Relaxed structures: Fm-3m RbF(100) on Cmcm BaZnOS(010)

3 cells of RbF(100) on 2 of BaZnOS(010), with [011] along [100]; the film is strained by +2.8% and −0.5% in the plane and −0.2% along its normal. The learned potential PET-MAD placed the film on the substrate, for up to three pairs of terminations. DFT then relaxed up to 6 Å on each side of the interface, with the rest of the substrate held and the rest of the film rigid, and the same atoms of each slab alone.

The interface (12 Ba, 21 F, 12 O, 21 Rb, 12 S and 12 Zn atoms), relaxed in r2SCAN+rVV10:
90
Lattice="3.932 0 0 0 12.1887 0 0 0 51.2" pbc="T T F"
S 1.965 1.525 6.844
S 1.965 7.619 6.844
Zn 3.93 1.521 8.012
Ba 1.967 4.568 8.012
Zn 3.93 7.616 8.012
Ba 1.967 10.662 8.012
O 3.928 3.073 9.306
O 3.929 6.058 9.296
O 3.928 9.168 9.306
O 3.929 12.152 9.296
Zn 0 4.57 10.594
Zn 0 10.664 10.594
Ba 1.97 1.526 10.65
Ba 1.97 7.62 10.65
S 1.966 4.571 11.79
S 1.966 10.665 11.79
S 0 1.524 13.242
S 0 7.618 13.242
Ba 0 4.571 14.354
Ba 0 10.665 14.354
Zn 1.966 1.524 14.461
Zn 1.966 7.618 14.461
O 1.966 0 15.725
O 1.966 3.047 15.725
O 1.966 6.094 15.725
O 1.966 9.142 15.725
Zn 1.966 4.571 16.989
Zn 1.966 10.665 16.989
Ba 0 1.524 17.097
Ba 0 7.618 17.097
S 0 4.571 18.209
S 0 10.665 18.209
S 1.962 7.629 19.617
S 1.962 1.532 19.705
Ba 1.961 4.53 20.772
Zn 3.927 7.632 20.776
Ba 1.962 10.73 20.779
Zn 3.927 1.533 20.971
O 3.926 6.142 22.088
O 3.926 9.121 22.094
O 3.926 3.078 22.188
O 3.927 12.184 22.195
Ba 1.96 7.632 23.27
Zn 3.924 4.619 23.4
Zn 3.925 10.645 23.41
Ba 1.957 1.552 23.738
S 1.957 4.761 24.614
S 1.958 10.504 24.633
F 3.922 1.593 25.512
Rb 3.902 4.107 27.185
Rb 3.899 11.472 27.163
Rb 3.887 7.837 27.671
F 1.928 5.886 27.856
F 1.926 9.763 27.914
F 3.872 3.678 30.323
F 3.872 12.006 30.347
Rb 1.905 1.743 30.448
Rb 1.906 5.79 30.463
F 3.873 7.835 30.489
Rb 1.906 9.894 30.492
F 1.904 1.747 33.224
Rb 3.87 3.779 33.224
F 1.904 5.81 33.224
Rb 3.87 7.842 33.224
F 1.904 9.873 33.224
Rb 3.87 11.905 33.224
Rb 1.904 1.747 36.013
F 3.87 3.779 36.013
Rb 1.904 5.81 36.013
F 3.87 7.842 36.013
Rb 1.904 9.873 36.013
F 3.87 11.905 36.013
F 1.904 1.747 38.801
Rb 3.87 3.779 38.801
F 1.904 5.81 38.801
Rb 3.87 7.842 38.801
F 1.904 9.873 38.801
Rb 3.87 11.905 38.801
Rb 1.914 1.756 41.587
F 3.869 3.782 41.617
Rb 1.914 5.818 41.587
F 3.869 7.844 41.617
Rb 1.914 9.881 41.587
F 3.869 11.907 41.617
F 1.904 1.745 44.329
F 1.904 5.808 44.329
F 1.904 9.871 44.329
Rb 3.87 3.779 44.38
Rb 3.87 7.842 44.38
Rb 3.87 11.905 44.38

The strained slab of Fm-3m RbF(100) alone (21 F and 21 Rb atoms), relaxed in r2SCAN+rVV10:
42
Lattice="3.932 0 0 0 12.1887 0 0 0 30.24" pbc="T T F"
F 1.894 1.769 6.804
Rb 3.86 3.801 6.751
F 1.894 5.832 6.804
Rb 3.86 7.864 6.751
F 1.894 9.895 6.804
Rb 3.86 11.926 6.751
F 3.86 3.802 9.52
F 3.86 7.865 9.52
F 3.86 11.928 9.52
Rb 1.894 1.769 9.55
Rb 1.894 5.832 9.55
Rb 1.894 9.895 9.55
F 1.895 1.768 12.333
Rb 3.861 3.8 12.333
F 1.895 5.831 12.333
Rb 3.861 7.862 12.333
F 1.895 9.894 12.333
Rb 3.861 11.925 12.333
Rb 1.895 1.768 15.122
F 3.861 3.8 15.122
Rb 1.895 5.831 15.122
F 3.861 7.862 15.122
Rb 1.895 9.894 15.122
F 3.861 11.925 15.122
F 1.895 1.768 17.91
Rb 3.861 3.8 17.91
F 1.895 5.831 17.91
Rb 3.861 7.862 17.91
F 1.895 9.894 17.91
Rb 3.861 11.925 17.91
Rb 1.905 1.776 20.696
F 3.86 3.803 20.726
Rb 1.905 5.839 20.696
F 3.86 7.865 20.726
Rb 1.905 9.902 20.696
F 3.86 11.928 20.726
F 1.895 1.766 23.438
F 1.895 5.829 23.438
F 1.895 9.892 23.438
Rb 3.861 3.8 23.489
Rb 3.861 7.863 23.489
Rb 3.861 11.925 23.489
